Relaxed structures: CsBe4P3

In CsBe4P3, every P atom was replaced by As or Sb. Each began in the structure of CsBe4P3, and the atoms and the lattice relaxed within its symmetry.

CsBe4P3 (P4/mmm), relaxed in WC (GPAW):
{"group": "P4/mmm", "cell": {"a": 3.66, "c": 9.951}, "sites": [["Be", "4i", 0, 0.5, 0.3598], ["Cs", "1a", 0, 0, 0], ["P", "1b", 0, 0, 0.5], ["P", "2h", 0.5, 0.5, 0.2438]]}

CsBe4P3 (P4/mmm), relaxed in mBEEF (VASP):
{"group": "P4/mmm", "cell": {"a": 3.674, "c": 10.207}, "sites": [["Be", "4i", 0, 0.5, 0.3636], ["Cs", "1a", 0, 0, 0], ["P", "1b", 0, 0, 0.5], ["P", "2h", 0.5, 0.5, 0.2533]]}

CsBe4P3 (P4/mmm), relaxed in revTPSS (VASP):
{"group": "P4/mmm", "cell": {"a": 3.668, "c": 10.05}, "sites": [["Be", "4i", 0, 0.5, 0.361], ["Cs", "1a", 0, 0, 0], ["P", "1b", 0, 0, 0.5], ["P", "2h", 0.5, 0.5, 0.2464]]}

CsBe4As3 (P4/mmm), relaxed in mBEEF (VASP):
{"group": "P4/mmm", "cell": {"a": 3.801, "c": 10.526}, "sites": [["As", "1b", 0, 0, 0.5], ["As", "2h", 0.5, 0.5, 0.2476], ["Be", "4i", 0, 0.5, 0.3618], ["Cs", "1a", 0, 0, 0]]}

CsBe4As3 (P4/mmm), relaxed in revTPSS (VASP):
{"group": "P4/mmm", "cell": {"a": 3.793, "c": 10.357}, "sites": [["As", "1b", 0, 0, 0.5], ["As", "2h", 0.5, 0.5, 0.2403], ["Be", "4i", 0, 0.5, 0.3589], ["Cs", "1a", 0, 0, 0]]}

CsBe4Sb3 (P4/mmm), unstable to distortion according to a learned potential, relaxed in PBEsol (VASP):
{"group": "P4/mmm", "cell": {"a": 4.057, "c": 11.013}, "sites": [["Be", "4i", 0, 0.5, 0.3566], ["Cs", "1a", 0, 0, 0], ["Sb", "1b", 0, 0, 0.5], ["Sb", "2h", 0.5, 0.5, 0.2295]]}

CsBe4Sb3 (P4/mmm), unstable to distortion according to a learned potential, relaxed in WC (GPAW):
{"group": "P4/mmm", "cell": {"a": 4.055, "c": 10.98}, "sites": [["Be", "4i", 0, 0.5, 0.3559], ["Cs", "1a", 0, 0, 0], ["Sb", "1b", 0, 0, 0.5], ["Sb", "2h", 0.5, 0.5, 0.2291]]}

CsBe4Sb3 (P4/mmm), unstable to distortion according to a learned potential, relaxed in mBEEF (VASP):
{"group": "P4/mmm", "cell": {"a": 4.09, "c": 11.33}, "sites": [["Be", "4i", 0, 0.5, 0.3609], ["Cs", "1a", 0, 0, 0], ["Sb", "1b", 0, 0, 0.5], ["Sb", "2h", 0.5, 0.5, 0.2402]]}

CsBe4Sb3 (P4/mmm), unstable to distortion according to a learned potential, relaxed in revTPSS (VASP):
{"group": "P4/mmm", "cell": {"a": 4.067, "c": 11.159}, "sites": [["Be", "4i", 0, 0.5, 0.358], ["Cs", "1a", 0, 0, 0], ["Sb", "1b", 0, 0, 0.5], ["Sb", "2h", 0.5, 0.5, 0.2325]]}

CsBe4As3 (P4/mmm), held on the lattice of CsBe4P3, relaxed in r2SCAN (VASP):
{"group": "P4/mmm", "cell": {"a": 3.681, "c": 10.114}, "sites": [["As", "1b", 0, 0, 0.5], ["As", "2h", 0.5, 0.5, 0.2345], ["Be", "4i", 0, 0.5, 0.3565], ["Cs", "1a", 0, 0, 0]]}

CsBe4As3 (P4/mmm), held on the lattice of CsBe4P3, relaxed in PBEsol (VASP):
{"group": "P4/mmm", "cell": {"a": 3.65, "c": 9.943}, "sites": [["As", "1b", 0, 0, 0.5], ["As", "2h", 0.5, 0.5, 0.2288], ["Be", "4i", 0, 0.5, 0.3548], ["Cs", "1a", 0, 0, 0]]}

CsBe4As3 (P4/mmm), held on the lattice of CsBe4P3, relaxed in mBEEF (VASP):
{"group": "P4/mmm", "cell": {"a": 3.675, "c": 10.204}, "sites": [["As", "1b", 0, 0, 0.5], ["As", "2h", 0.5, 0.5, 0.2386], ["Be", "4i", 0, 0.5, 0.3585], ["Cs", "1a", 0, 0, 0]]}

CsBe4As3 (P4/mmm), held on the lattice of CsBe4P3, relaxed in revTPSS (VASP):
{"group": "P4/mmm", "cell": {"a": 3.669, "c": 10.048}, "sites": [["As", "1b", 0, 0, 0.5], ["As", "2h", 0.5, 0.5, 0.2316], ["Be", "4i", 0, 0.5, 0.3558], ["Cs", "1a", 0, 0, 0]]}
